Relaxed point defects in KIn5S7 (P21/m)

Each is one defect in a periodic cell, named by the atoms that it adds and removes. Nearby atoms may have rearranged, and its site needn't be the most stable one. Unless it was free, the lattice is the bulk crystal's, which may come from another functional.

K in place of one In atom (In29K7S42, charge -2), relaxed in r2SCAN:
78
Lattice="-9.1435 3.907 0.0348 0 11.7209 0 3.7996 3.907 -17.1979" pbc="T T T"
In -3.857 16.609 -16.558
In -3.83 8.792 -16.536
S 0.763 8.762 -16.528
In -3.901 12.692 -16.522
S 0.747 16.643 -16.521
S 0.831 12.723 -16.314
S -5.277 18.573 -15.654
S -5.305 10.73 -15.585
S -5.334 14.65 -15.645
In -0.82 10.745 -15.467
In -0.833 14.652 -15.462
In -0.852 6.836 -15.447
S -2.309 12.694 -14.592
S -2.255 8.767 -14.473
S -2.274 16.617 -14.492
K -6.063 16.617 -13.361
K -6.038 8.768 -13.297
K -6.048 12.712 -13.295
S 0.575 6.834 -13.193
S 0.531 10.749 -13.186
S 0.526 14.654 -13.167
In -0.44 4.9 -11.919
In -0.448 8.783 -11.941
In -0.374 12.696 -11.832
S -4.331 6.841 -11.494
S -4.317 10.741 -11.506
S -4.319 14.661 -11.524
In -2.885 12.711 -10.652
In -2.889 4.89 -10.617
In -2.882 8.79 -10.592
S 1.673 4.889 -10.176
S 1.68 8.802 -10.189
S 1.686 12.678 -10.184
In -5.805 6.849 -9.36
In -5.814 10.759 -9.371
In -5.788 14.635 -9.359
S -1.213 6.834 -8.712
S -1.188 10.735 -8.71
S -1.187 14.656 -8.739
S -4.25 4.878 -8.486
S -4.258 8.805 -8.469
S -4.219 12.705 -8.495
In 0.412 4.889 -7.861
In 0.387 8.786 -7.873
In 0.389 12.694 -7.874
S -7.103 6.793 -7.091
S -7.103 10.8 -7.084
S -7.083 14.651 -7.039
In -2.516 14.651 -6.568
In -2.487 6.827 -6.508
In -2.495 10.753 -6.516
S -1.035 4.865 -5.712
S -1.045 8.798 -5.685
S -1.042 12.715 -5.713
In -5.018 6.842 -5.366
In -5.005 10.749 -5.322
In -5.018 14.653 -5.316
S -6.091 8.788 -4.294
S -5.865 4.895 -3.96
S -5.889 12.703 -3.958
K 0.628 2.91 -3.852
K 0.598 6.831 -3.846
K 0.622 10.772 -3.841
S -2.83 11 -2.661
S -2.786 6.59 -2.643
S -2.982 2.934 -2.509
K -4.568 8.788 -1.765
In -4.375 4.903 -1.672
In -4.396 12.681 -1.672
S 0.066 0.984 -1.457
S 0.123 4.852 -1.461
S 0.023 8.808 -1.497
In -1.408 6.85 -0.599
In -1.436 10.732 -0.597
S -5.969 2.921 -0.528
In -1.368 2.917 -0.539
S -6.03 6.59 -0.438
S -6.064 10.979 -0.44

K in place of one In atom (In29K7S42, charge -4), relaxed in r2SCAN:
78
Lattice="-9.1435 3.907 0.0348 0 11.7209 0 3.7996 3.907 -17.1979" pbc="T T T"
In -3.885 8.794 -16.556
S 0.711 8.761 -16.639
In -3.902 16.603 -16.571
S 0.685 16.622 -16.618
In -3.968 12.701 -16.537
S 0.812 12.705 -16.37
S -5.319 10.732 -15.576
S -5.324 14.654 -15.604
S -5.254 18.571 -15.613
In -0.856 10.748 -15.452
In -0.887 6.836 -15.442
In -0.879 14.663 -15.444
S -2.352 12.7 -14.606
S -2.282 8.783 -14.488
S -2.311 16.626 -14.497
K -5.968 8.774 -13.26
K -5.976 12.703 -13.259
K -6.007 16.618 -13.315
S 0.605 6.839 -13.174
S 0.567 10.739 -13.153
S 0.558 14.658 -13.151
In -0.376 4.901 -11.879
In -0.392 8.778 -11.896
In -0.324 12.691 -11.816
S -4.272 14.667 -11.464
S -4.279 6.835 -11.432
S -4.265 10.736 -11.443
In -2.807 4.891 -10.567
In -2.825 12.715 -10.62
In -2.808 8.78 -10.549
S 1.742 4.894 -10.206
S 1.751 8.809 -10.21
S 1.755 12.693 -10.206
In -5.777 6.853 -9.289
In -5.793 10.76 -9.302
In -5.769 14.642 -9.298
S -1.183 6.835 -8.824
S -1.13 10.736 -8.813
S -1.162 14.656 -8.849
S -4.177 4.874 -8.422
S -4.184 8.807 -8.413
S -4.154 12.702 -8.443
In 0.476 4.882 -7.88
In 0.464 8.791 -7.88
In 0.476 12.708 -7.876
S -7.112 6.816 -7.089
S -7.132 10.777 -7.092
S -7.076 14.653 -7.045
In -2.531 6.826 -6.683
In -2.545 10.754 -6.698
In -2.549 14.648 -6.719
S -1.063 4.863 -5.808
S -1.072 8.796 -5.784
S -1.064 12.713 -5.809
In -4.751 14.644 -5.003
In -4.619 6.841 -4.881
In -4.617 10.75 -4.87
S -6.051 8.792 -4.31
K 0.616 2.927 -3.907
S -5.971 4.882 -3.949
K 0.578 6.824 -3.912
K 0.55 10.765 -3.899
S -5.992 12.703 -3.949
S -2.95 6.561 -2.802
S -2.976 11.021 -2.82
S -3.138 2.927 -2.671
In -4.505 4.879 -1.703
K -4.608 8.789 -1.71
In -4.518 12.695 -1.704
S -0.058 0.96 -1.485
S 0.003 4.875 -1.482
S -0.077 8.801 -1.52
S -6.063 2.922 -0.576
In -1.532 6.88 -0.552
In -1.464 2.914 -0.536
S -6.14 6.597 -0.484
In -1.532 10.715 -0.542
S -6.15 10.972 -0.485

K in place of one In atom (In29K7S42, charge -3, atomic moments summing to 0.6 μB), loosely relaxed in r2SCAN:
78
Lattice="-9.1435 3.907 0.0348 0 11.7209 0 3.7996 3.907 -17.1979" pbc="T T T"
In -3.899 8.795 -16.557
S 0.71 8.759 -16.619
In -3.909 16.603 -16.573
S 0.694 16.619 -16.606
In -3.975 12.7 -16.543
S 0.805 12.712 -16.363
S -5.351 10.734 -15.598
S -5.36 14.654 -15.634
S -5.293 18.567 -15.639
In -0.904 6.831 -15.43
In -0.871 10.749 -15.445
In -0.893 14.663 -15.442
S -2.361 12.699 -14.608
S -2.296 8.778 -14.492
S -2.326 16.621 -14.494
K -5.973 8.774 -13.257
K -5.981 12.706 -13.256
K -6.013 16.615 -13.311
S 0.59 6.838 -13.203
S 0.551 10.736 -13.185
S 0.543 14.656 -13.183
In -0.382 4.9 -11.885
In -0.398 8.778 -11.899
In -0.335 12.69 -11.83
S -4.272 14.666 -11.453
S -4.281 6.834 -11.422
S -4.266 10.738 -11.433
In -2.808 4.891 -10.553
In -2.825 12.715 -10.601
In -2.812 8.78 -10.538
S 1.731 4.89 -10.205
S 1.74 8.806 -10.209
S 1.743 12.688 -10.206
In -5.776 6.852 -9.291
In -5.789 10.757 -9.303
In -5.767 14.643 -9.301
S -1.19 6.834 -8.805
S -1.133 10.737 -8.795
S -1.171 14.657 -8.828
S -4.189 4.877 -8.415
S -4.191 8.808 -8.403
S -4.165 12.702 -8.434
In 0.48 4.883 -7.877
In 0.466 8.787 -7.879
In 0.475 12.709 -7.878
S -7.106 6.813 -7.09
S -7.121 10.779 -7.092
S -7.066 14.653 -7.042
In -2.513 6.825 -6.661
In -2.523 10.754 -6.676
In -2.535 14.647 -6.696
S -1.056 4.862 -5.797
S -1.063 8.795 -5.773
S -1.057 12.715 -5.797
In -4.807 14.651 -5.085
In -4.64 6.847 -4.919
In -4.628 10.745 -4.9
S -6.048 8.793 -4.312
K 0.626 2.927 -3.915
S -5.944 4.885 -3.946
K 0.598 6.827 -3.922
K 0.57 10.764 -3.906
S -5.96 12.706 -3.948
S -2.923 6.567 -2.771
S -2.954 11.016 -2.786
S -3.096 2.928 -2.634
In -4.481 4.874 -1.693
K -4.613 8.787 -1.717
In -4.496 12.702 -1.693
S -0.047 0.966 -1.498
S 0.011 4.878 -1.492
S -0.074 8.802 -1.531
S -6.041 2.926 -0.55
In -1.453 2.917 -0.564
In -1.522 6.879 -0.583
In -1.517 10.719 -0.574
S -6.116 6.592 -0.46
S -6.134 10.976 -0.473

K in place of one S atom (In30K7S41, charge +1), relaxed in r2SCAN:
78
Lattice="-9.1435 3.907 0.0348 0 11.7209 0 3.7996 3.907 -17.1979" pbc="T T T"
In -3.982 12.73 -16.693
In -3.832 8.767 -16.629
In -3.924 16.613 -16.627
S 0.556 12.668 -16.518
S 0.597 16.626 -16.536
S -5.498 10.749 -15.787
S -5.557 14.64 -15.834
K 1.17 8.777 -15.702
S -5.374 18.583 -15.656
In -0.911 14.639 -15.432
In -1.192 6.502 -15.195
In -1.219 11.091 -15.234
S -2.251 8.807 -14.63
S -2.616 12.913 -14.421
S -2.573 16.376 -14.394
S 0.518 6.83 -13.259
K -5.977 8.805 -13.276
S 0.508 10.749 -13.274
S 0.559 14.649 -13.251
K -5.956 16.591 -13.289
K -5.77 12.707 -13.15
In -0.312 4.835 -11.794
In -0.332 8.794 -11.812
In -0.307 12.736 -11.805
S -4.237 6.841 -11.474
S -4.209 10.731 -11.459
S -4.221 14.674 -11.422
In -2.8 8.781 -10.556
In -2.787 12.701 -10.553
In -2.793 4.92 -10.547
S 1.747 4.884 -10.156
S 1.746 8.789 -10.182
S 1.744 12.691 -10.16
In -5.732 6.839 -9.333
In -5.722 10.747 -9.329
In -5.717 14.657 -9.311
S -1.158 6.829 -8.734
S -1.153 10.74 -8.741
S -1.152 14.65 -8.734
S -4.194 4.905 -8.424
S -4.195 8.794 -8.436
S -4.189 12.692 -8.432
In 0.417 8.785 -7.864
In 0.417 12.697 -7.856
In 0.418 4.881 -7.841
S -7.062 6.843 -7.033
S -7.059 10.748 -7.042
S -7.059 14.651 -7.04
In -2.512 6.839 -6.557
In -2.51 10.737 -6.569
In -2.502 14.653 -6.558
S -1.066 4.888 -5.703
S -1.06 8.792 -5.723
S -1.067 12.695 -5.722
In -5.004 6.835 -5.331
In -5.002 10.747 -5.333
In -4.996 14.665 -5.339
K 0.704 10.755 -4.063
K 0.706 2.909 -3.999
K 0.696 6.855 -3.997
S -5.815 4.879 -3.926
S -5.889 8.8 -3.941
S -5.873 12.705 -3.946
S -2.938 2.753 -2.667
S -2.983 7.039 -2.702
S -3.026 10.75 -2.469
In -4.283 4.896 -1.675
S -0.094 4.879 -1.656
In -4.503 8.808 -1.686
In -4.481 12.697 -1.692
S 0.168 0.841 -1.604
S 0.075 8.933 -1.637
In -1.261 2.715 -0.884
In -1.29 7.017 -0.947
S -6.081 10.746 -0.524
In -1.438 10.761 -0.549
S -6.14 6.998 -0.377
S -6.044 2.778 -0.342

K in place of one S atom (In30K7S41, charge +3), loosely relaxed in r2SCAN:
78
Lattice="-9.1435 3.907 0.0348 0 11.7209 0 3.7996 3.907 -17.1979" pbc="T T T"
In -3.976 8.774 -16.802
S 0.68 8.781 -16.593
In -3.914 12.706 -16.634
S 0.677 12.724 -16.6
In -3.926 16.623 -16.6
S 0.669 16.611 -16.61
S -5.309 10.699 -15.725
S -5.347 14.664 -15.689
S -5.349 18.593 -15.701
In -0.841 6.78 -15.579
In -0.84 10.796 -15.589
In -0.91 14.642 -15.47
S -2.336 8.785 -14.759
S -2.344 12.655 -14.63
S -2.337 16.622 -14.629
K -5.93 12.664 -13.504
K -6.062 8.806 -13.351
K -6.076 16.609 -13.35
S 0.458 10.662 -13.168
S 0.487 14.644 -13.171
S 0.459 6.92 -13.149
In -1.164 8.795 -12.593
In -0.405 12.668 -11.863
In -0.351 4.898 -11.828
S -4.403 6.865 -11.469
S -4.426 14.622 -11.408
S -4.468 10.759 -11.344
In -2.911 4.913 -10.77
In -2.906 12.7 -10.643
In -2.889 8.758 -10.466
K 1.327 8.841 -10.536
S 1.719 4.964 -10.108
S 1.722 12.551 -10.113
In -5.834 6.797 -9.349
In -5.51 10.549 -9.044
In -5.445 14.889 -9.044
S -1.138 14.621 -8.705
S -1.011 6.989 -8.605
S -1.058 10.593 -8.622
S -3.985 5.052 -8.443
S -4.181 12.699 -8.431
S -4.127 8.648 -8.317
In 0.408 4.863 -7.858
In 0.422 12.685 -7.849
In 0.348 8.799 -7.299
S -7.02 6.82 -7.047
S -7.02 10.787 -7.003
S -6.999 14.61 -7.019
In -2.365 14.64 -6.475
In -2.417 6.797 -6.38
In -2.427 10.765 -6.425
S -0.932 4.881 -5.652
S -0.944 12.674 -5.652
In -4.974 6.818 -5.329
S -1.131 8.794 -5.328
In -4.913 10.761 -5.219
In -4.829 14.643 -5.186
S -5.848 4.878 -3.964
S -5.843 8.78 -3.973
K 0.756 2.933 -3.865
S -5.855 12.705 -3.93
K 0.78 6.805 -3.789
K 0.795 10.76 -3.817
S -3.027 2.934 -2.584
S -2.989 6.852 -2.556
S -3.01 10.749 -2.577
In -4.431 4.899 -1.723
In -4.445 8.8 -1.723
In -4.445 12.686 -1.7
S -0.102 0.98 -1.645
S 0.001 4.869 -1.542
S 0.035 8.786 -1.54
In -1.43 2.939 -0.616
S -6.049 2.964 -0.605
S -6.03 6.794 -0.618
In -1.387 6.841 -0.622
S -6.013 10.718 -0.581
In -1.401 10.712 -0.637

K in place of one S atom (In30K7S41, charge -1), loosely relaxed in r2SCAN:
78
Lattice="-9.1435 3.907 0.0348 0 11.7209 0 3.7996 3.907 -17.1979" pbc="T T T"
In -3.999 12.707 -16.734
S 0.68 12.887 -16.721
In -3.87 8.758 -16.647
In -3.994 16.638 -16.645
S 0.574 16.701 -16.556
S -5.478 10.73 -15.767
S -5.536 14.641 -15.79
In -1.02 10.903 -15.66
S -5.325 18.6 -15.616
K 1.277 8.711 -15.512
In -0.978 14.591 -15.436
In -1.235 6.527 -15.294
S -2.303 8.734 -14.666
S -2.522 12.731 -14.588
S -2.563 16.354 -14.453
K -5.967 8.801 -13.274
S 0.545 14.623 -13.258
K -5.94 16.595 -13.285
S 0.503 6.805 -13.207
S 0.623 10.713 -13.128
K -5.672 12.713 -13.149
In -0.301 4.817 -11.805
In -0.283 8.805 -11.787
In -0.295 12.66 -11.843
S -4.234 6.835 -11.46
S -4.21 10.726 -11.417
S -4.199 14.682 -11.408
In -2.78 8.769 -10.583
In -2.757 12.706 -10.56
In -2.763 4.926 -10.531
S 1.758 4.874 -10.157
S 1.794 8.769 -10.143
S 1.763 12.716 -10.149
In -5.729 6.844 -9.315
In -5.717 10.74 -9.262
In -5.719 14.664 -9.31
S -1.077 10.731 -8.774
S -1.18 6.816 -8.739
S -1.129 14.666 -8.713
S -4.178 4.901 -8.411
S -4.151 8.799 -8.427
S -4.14 12.695 -8.424
In 0.447 12.71 -7.852
In 0.445 4.921 -7.822
In 0.46 8.736 -7.838
S -7.048 6.847 -7.019
S -7.066 10.742 -7.025
S -7.034 14.656 -7.036
In -2.523 10.743 -6.687
In -2.52 6.841 -6.548
In -2.502 14.644 -6.548
S -1.068 4.885 -5.692
S -1.066 8.804 -5.743
S -1.051 12.689 -5.74
In -5.005 6.829 -5.286
In -4.996 14.691 -5.309
In -4.699 10.786 -4.988
K 0.658 6.855 -3.959
S -5.969 8.818 -4.003
K 0.667 10.767 -4.028
S -5.952 12.742 -3.974
K 0.673 2.92 -3.896
S -5.839 4.887 -3.906
S -2.994 2.804 -2.664
S -3.047 7.041 -2.727
S -3.188 10.799 -2.703
In -4.588 8.822 -1.767
S 0.005 8.913 -1.651
In -4.547 12.741 -1.721
S 0.052 0.828 -1.594
S -0.265 4.917 -1.588
In -4.296 4.954 -1.53
In -1.437 7.08 -0.856
In -1.359 2.696 -0.826
S -6.383 7.017 -0.748
S -6.104 10.761 -0.56
In -1.554 10.768 -0.526
S -6.156 14.482 -0.463

K in place of one S atom (In30K7S41, charge -3), relaxed in r2SCAN:
78
Lattice="-9.1435 3.907 0.0348 0 11.7209 0 3.7996 3.907 -17.1979" pbc="T T T"
S 0.726 12.805 -16.784
In -4.012 12.699 -16.724
In -4.004 16.607 -16.657
In -3.96 8.839 -16.639
S 0.491 16.57 -16.548
In -0.979 10.871 -15.747
S -5.484 14.651 -15.739
S -5.306 10.767 -15.57
S -5.326 18.601 -15.628
In -0.979 14.615 -15.493
In -1.222 6.504 -15.383
K 1.361 8.734 -15.421
S -2.248 8.704 -14.743
S -2.428 12.705 -14.623
S -2.59 16.402 -14.45
K -5.941 8.793 -13.253
K -5.884 16.603 -13.278
S 0.532 6.79 -13.215
S 0.593 14.622 -13.202
S 0.667 10.715 -13.129
K -5.568 12.727 -13.132
In -0.268 12.661 -11.858
In -0.282 4.812 -11.821
In -0.253 8.791 -11.819
S -4.209 6.854 -11.419
S -4.175 10.719 -11.383
S -4.176 14.681 -11.356
In -2.73 4.934 -10.533
In -2.713 8.777 -10.53
In -2.704 12.701 -10.524
S 1.783 4.892 -10.153
S 1.81 8.771 -10.157
S 1.797 12.711 -10.15
In -5.733 6.85 -9.283
In -5.718 10.743 -9.26
In -5.731 14.669 -9.259
S -1.128 6.832 -8.776
S -1.105 10.735 -8.81
S -1.083 14.655 -8.79
S -4.134 4.909 -8.405
S -4.127 8.791 -8.393
S -4.124 12.702 -8.4
In 0.48 4.899 -7.816
In 0.487 8.786 -7.83
In 0.488 12.694 -7.835
S -7.042 6.845 -7.017
S -7.059 10.749 -7.028
S -7.063 14.654 -7.034
In -2.537 10.754 -6.692
In -2.565 14.658 -6.694
In -2.548 6.839 -6.633
S -1.072 4.884 -5.752
S -1.072 8.805 -5.76
S -1.069 12.716 -5.781
In -4.883 6.811 -5.106
In -4.741 10.78 -5.007
In -4.754 14.691 -4.979
S -6.022 8.817 -4.029
K 0.626 10.819 -3.98
S -6.052 12.706 -4.015
K 0.58 2.947 -3.855
S -5.952 4.902 -3.898
K 0.597 6.851 -3.935
S -3.125 2.738 -2.931
S -3.112 7.006 -2.843
S -3.227 10.779 -2.726
In -4.629 8.799 -1.795
In -4.625 12.719 -1.777
S -0.034 8.911 -1.658
S -0.291 4.969 -1.56
S -0.097 0.964 -1.53
In -4.202 4.86 -1.518
S -6.382 6.995 -0.772
In -1.517 7.085 -0.826
S -6.205 10.703 -0.672
In -1.671 2.846 -0.631
In -1.544 10.779 -0.546
S -6.179 14.465 -0.531

K in place of one S atom (In30K7S41, charge +2, atomic moments summing to 0.6 μB), loosely relaxed in r2SCAN:
78
Lattice="-9.1435 3.907 0.0348 0 11.7209 0 3.7996 3.907 -17.1979" pbc="T T T"
In -3.952 12.725 -16.677
In -3.852 8.767 -16.612
In -3.927 16.611 -16.627
S 0.591 16.631 -16.561
S 0.552 12.688 -16.547
K 1.138 8.777 -15.768
S -5.473 10.769 -15.769
S -5.542 14.626 -15.814
S -5.361 18.572 -15.665
In -0.897 14.643 -15.426
In -1.226 6.513 -15.165
In -1.224 11.076 -15.194
S -2.292 8.809 -14.595
S -2.63 12.91 -14.45
S -2.605 16.373 -14.427
S 0.511 6.829 -13.278
K -5.972 8.805 -13.27
S 0.513 10.752 -13.282
S 0.552 14.647 -13.255
K -5.953 16.595 -13.272
K -5.799 12.71 -13.121
In -0.296 4.831 -11.78
In -0.32 8.795 -11.802
In -0.294 12.741 -11.788
S -4.229 6.845 -11.478
S -4.2 10.731 -11.456
S -4.203 14.675 -11.427
In -2.794 4.925 -10.554
In -2.805 8.783 -10.556
In -2.789 12.697 -10.552
S 1.754 4.887 -10.158
S 1.753 8.787 -10.173
S 1.749 12.691 -10.157
In -5.729 6.84 -9.339
In -5.713 10.743 -9.321
In -5.708 14.659 -9.32
S -1.144 6.829 -8.729
S -1.146 10.734 -8.726
S -1.138 14.655 -8.732
S -4.188 4.91 -8.421
S -4.191 8.789 -8.426
S -4.19 12.695 -8.424
In 0.416 8.783 -7.855
In 0.405 12.694 -7.859
In 0.425 4.889 -7.842
S -7.065 6.842 -7.032
S -7.047 10.755 -7.025
S -7.056 14.65 -7.044
In -2.501 6.837 -6.567
In -2.512 10.735 -6.569
In -2.497 14.657 -6.574
S -1.075 4.888 -5.704
S -1.078 8.787 -5.71
S -1.084 12.699 -5.72
In -5.008 6.876 -5.376
In -5.002 14.619 -5.382
In -4.994 10.751 -5.324
K 0.686 10.744 -4.097
K 0.681 2.922 -4.018
S -5.896 4.879 -4.013
K 0.719 6.853 -4.009
S -5.87 8.797 -3.912
S -5.859 12.708 -3.912
S -3.03 6.893 -2.554
S -2.987 2.883 -2.537
S -2.995 10.753 -2.489
In -4.54 4.876 -1.862
In -4.492 8.825 -1.685
In -4.474 12.679 -1.69
S 0.171 0.827 -1.629
S -0.018 4.871 -1.643
S 0.112 8.949 -1.645
In -1.203 2.704 -0.867
In -1.215 7.023 -0.932
S -6.08 10.753 -0.515
In -1.439 10.769 -0.545
S -6 2.877 -0.362
S -6.061 6.895 -0.381

In in place of one K atom (In31K5S42, charge +2), loosely relaxed in r2SCAN:
78
Lattice="-9.1435 3.907 0.0348 0 11.7209 0 3.7996 3.907 -17.1979" pbc="T T T"
In -3.774 8.785 -16.803
S 0.694 12.74 -16.57
S 0.655 16.586 -16.628
S 0.653 8.759 -16.533
In -3.884 12.72 -16.501
In -3.884 16.605 -16.497
S -5.338 14.657 -15.562
S -5.272 10.58 -15.49
S -5.279 18.735 -15.472
In -0.838 6.766 -15.419
In -0.824 10.811 -15.438
In -0.907 14.621 -15.396
S -2.319 8.789 -14.605
S -2.357 12.665 -14.54
S -2.341 16.591 -14.548
In -4.61 8.793 -13.532
K -6.059 12.659 -13.273
K -6.067 16.643 -13.272
S 0.577 6.816 -13.246
S 0.529 10.728 -13.225
S 0.552 14.648 -13.24
In -0.3 4.882 -11.892
In -0.36 8.748 -11.878
In -0.34 12.695 -11.878
S -4.338 6.993 -11.641
S -4.342 10.578 -11.643
S -4.323 14.653 -11.582
In -2.832 4.846 -10.721
In -2.831 12.789 -10.668
In -2.753 8.799 -10.431
S 1.665 8.77 -10.177
S 1.648 12.697 -10.174
S 1.617 4.867 -10.122
In -5.857 6.869 -9.38
In -5.871 10.706 -9.39
In -5.791 14.648 -9.413
S -1.228 6.848 -8.684
S -1.216 10.702 -8.689
S -1.263 14.634 -8.716
S -4.266 4.96 -8.643
S -4.275 12.621 -8.626
S -4.316 8.797 -8.475
In 0.355 12.692 -7.855
In 0.345 4.876 -7.818
In 0.373 8.777 -7.826
S -7.067 14.659 -7.075
S -7.12 6.826 -7.03
S -7.111 10.74 -7.022
In -2.527 6.839 -6.498
In -2.516 10.73 -6.492
In -2.516 14.632 -6.496
S -1.09 4.876 -5.668
S -1.071 8.782 -5.653
S -1.065 12.691 -5.682
In -5.063 6.825 -5.356
In -5.055 10.735 -5.354
In -5.057 14.653 -5.363
K 0.633 2.938 -3.858
S -5.867 4.878 -3.913
S -5.877 8.781 -3.922
K 0.637 10.735 -3.861
S -5.9 12.695 -3.941
K 0.607 6.822 -3.772
S -2.959 2.927 -2.524
S -2.919 6.854 -2.483
S -2.95 10.745 -2.53
In -4.437 12.683 -1.775
In -4.379 4.882 -1.73
In -4.413 8.818 -1.734
S -0.053 0.98 -1.523
S 0.012 8.87 -1.351
S -0.009 4.793 -1.34
S -5.994 2.921 -0.492
S -5.96 6.795 -0.511
In -1.405 6.847 -0.47
S -5.996 10.723 -0.512
In -1.452 10.803 -0.465
In -1.478 2.861 -0.45

In in place of one K atom (In31K5S42, charge +4), relaxed in r2SCAN:
78
Lattice="-9.1435 3.907 0.0348 0 11.7209 0 3.7996 3.907 -17.1979" pbc="T T T"
In -3.826 8.78 -16.971
S 0.673 16.571 -16.697
S 0.7 12.746 -16.619
S 0.729 8.711 -16.507
In -3.833 12.761 -16.527
In -3.837 16.626 -16.477
S -5.298 14.682 -15.569
S -5.098 10.508 -15.483
S -5.141 18.802 -15.465
In -0.779 6.771 -15.401
In -0.782 10.787 -15.406
In -0.869 14.623 -15.402
S -2.305 12.654 -14.541
S -2.271 16.601 -14.525
S -1.941 8.763 -14.025
In -4.44 8.794 -13.513
S 0.859 6.616 -13.367
S 0.771 10.88 -13.334
K -5.735 12.624 -13.319
S 0.618 14.631 -13.273
K -5.897 16.744 -13.259
In 0.109 8.721 -12.344
In -0.318 4.842 -11.954
In -0.371 12.721 -11.943
S -4.236 7.07 -11.5
S -4.222 10.52 -11.505
S -4.296 14.682 -11.529
In -2.802 4.874 -10.673
In -2.826 12.782 -10.62
S 1.551 8.793 -10.238
S 1.604 12.688 -10.174
S 1.554 4.865 -10.116
In -2.968 8.804 -9.983
In -5.993 10.733 -9.37
In -5.812 14.686 -9.407
In -5.949 6.833 -9.336
S -1.398 7.016 -8.905
S -1.397 10.63 -8.852
S -1.329 14.626 -8.811
S -4.289 4.978 -8.6
S -4.381 12.622 -8.616
S -4.647 8.809 -8.201
In 0.342 12.717 -7.878
In 0.389 4.794 -7.817
In 0.261 8.815 -7.833
S -7.172 14.641 -7.126
S -7.196 6.773 -6.979
S -7.281 10.795 -7.041
In -2.69 6.853 -6.63
In -2.684 10.729 -6.557
In -2.644 14.639 -6.614
S -1.199 4.922 -5.855
S -1.188 12.665 -5.835
S -1.24 8.787 -5.737
In -5.107 6.809 -5.268
In -5.167 10.754 -5.315
In -5.126 14.664 -5.322
K 0.498 2.961 -3.932
S -5.945 4.867 -3.865
S -5.952 8.781 -3.885
K 0.51 10.728 -3.931
S -5.982 12.718 -3.895
K 0.467 6.845 -3.807
S -2.912 10.736 -2.654
S -2.98 2.946 -2.563
S -2.922 6.847 -2.488
In -4.357 8.862 -1.79
In -4.368 12.645 -1.848
In -4.364 4.88 -1.719
S -0.145 0.989 -1.596
S 0 4.788 -1.334
S 0.046 8.9 -1.335
In -1.386 6.87 -0.468
S -5.96 10.707 -0.517
In -1.476 10.787 -0.503
In -1.488 2.883 -0.448
S -5.977 2.993 -0.392
S -5.916 6.697 -0.416

In in place of one K atom (In31K5S42, charge +1, atomic moments summing to 0.7 μB), loosely relaxed in r2SCAN:
78
Lattice="-9.1435 3.907 0.0348 0 11.7209 0 3.7996 3.907 -17.1979" pbc="T T T"
In -3.823 8.787 -16.734
S 0.663 12.7 -16.572
S 0.65 16.606 -16.619
S 0.641 8.767 -16.54
In -3.914 12.715 -16.546
In -3.904 16.602 -16.535
S -5.31 10.663 -15.596
S -5.359 14.656 -15.599
S -5.314 18.642 -15.599
In -0.882 6.81 -15.418
In -0.881 10.756 -15.433
In -0.9 14.644 -15.419
S -2.417 8.782 -14.554
S -2.354 12.681 -14.584
S -2.353 16.598 -14.569
In -4.965 8.8 -13.461
K -6.047 12.654 -13.273
K -6.046 16.651 -13.274
S 0.566 6.818 -13.247
S 0.526 10.739 -13.226
S 0.551 14.641 -13.243
In -0.273 4.873 -11.862
In -0.351 8.757 -11.882
In -0.339 12.706 -11.853
S -4.273 6.914 -11.546
S -4.278 10.668 -11.534
S -4.31 14.651 -11.545
In -2.815 4.855 -10.692
In -2.844 12.74 -10.657
In -2.757 8.794 -10.47
S 1.687 8.774 -10.155
S 1.679 12.692 -10.155
S 1.675 4.873 -10.116
In -5.796 6.845 -9.359
In -5.81 10.734 -9.354
In -5.769 14.643 -9.376
S -1.192 6.842 -8.689
S -1.188 10.719 -8.688
S -1.204 14.636 -8.7
S -4.224 4.917 -8.568
S -4.269 8.793 -8.456
S -4.231 12.664 -8.541
In 0.375 4.871 -7.822
In 0.384 8.78 -7.821
In 0.383 12.693 -7.835
S -7.092 6.829 -7.015
S -7.094 10.741 -7.008
S -7.067 14.652 -7.039
In -2.512 6.831 -6.515
In -2.505 10.732 -6.505
In -2.504 14.642 -6.514
S -1.072 4.879 -5.664
S -1.068 8.78 -5.651
S -1.065 12.693 -5.671
In -5.037 14.651 -5.351
In -5.04 6.828 -5.348
In -5.039 10.737 -5.346
K 0.646 2.933 -3.864
S -5.869 4.879 -3.921
S -5.874 8.783 -3.925
K 0.648 10.735 -3.87
S -5.886 12.695 -3.933
K 0.632 6.827 -3.815
S -2.971 10.741 -2.56
S -2.995 2.931 -2.528
S -2.962 6.842 -2.511
In -4.423 4.886 -1.702
In -4.425 8.81 -1.717
In -4.443 12.675 -1.738
S -0.038 0.971 -1.523
S -0.013 4.845 -1.425
S 0.013 8.825 -1.428
S -6.01 2.929 -0.517
In -1.46 2.895 -0.516
S -5.993 6.811 -0.532
In -1.423 6.849 -0.517
S -5.998 10.712 -0.539
In -1.46 10.767 -0.526
